Relaxed structures from a DFT study of the gas-phase ligand exchange Pt(acac)2 + Si2H6 → PtH(acac) + CH3C(O)CHC(CH3)OSiH2SiH3; acac: acetylacetonate

They can include metastable forms and fragments. Learned potentials proposed many of the starting structures.

An intermediate (10 C, 20 H, 4 O, 1 Pt and 2 Si atoms, singlet), relaxed in ωB97X-D3(BJ):
37
pbc="F F F"
Pt -0.39 0.077 1.136
C 3.953 0.956 0.721
H 3.882 1.604 -0.166
H 4.121 1.609 1.591
H 4.805 0.271 0.612
C 2.636 0.234 0.906
O 1.616 0.964 0.942
C 2.658 -1.185 1.035
H 3.637 -1.658 0.968
C 1.587 -2.046 1.256
C 1.842 -3.528 1.381
H 1.275 -4.053 0.596
H 2.907 -3.778 1.294
H 1.459 -3.878 2.352
O 0.336 -1.759 1.383
C -0.361 0.262 -3.247
H 0.66 -0.119 -3.398
H -0.555 1.095 -3.935
H -1.056 -0.563 -3.471
C -0.534 0.647 -1.798
O -0.196 -0.239 -0.964
C -1.063 1.923 -1.488
H -1.297 2.567 -2.334
C -1.32 2.459 -0.223
C -1.878 3.855 -0.11
H -1.187 4.467 0.488
H -2.836 3.816 0.431
H -2.03 4.324 -1.091
O -1.146 1.906 0.923
Si -2.49 -0.828 1.379
H -2.526 -1.845 2.465
H -3.496 0.223 1.698
H -0.541 0.242 2.659
Si -3.02 -1.836 -0.651
H -1.991 -2.837 -1.038
H -3.124 -0.817 -1.731
H -4.337 -2.534 -0.572
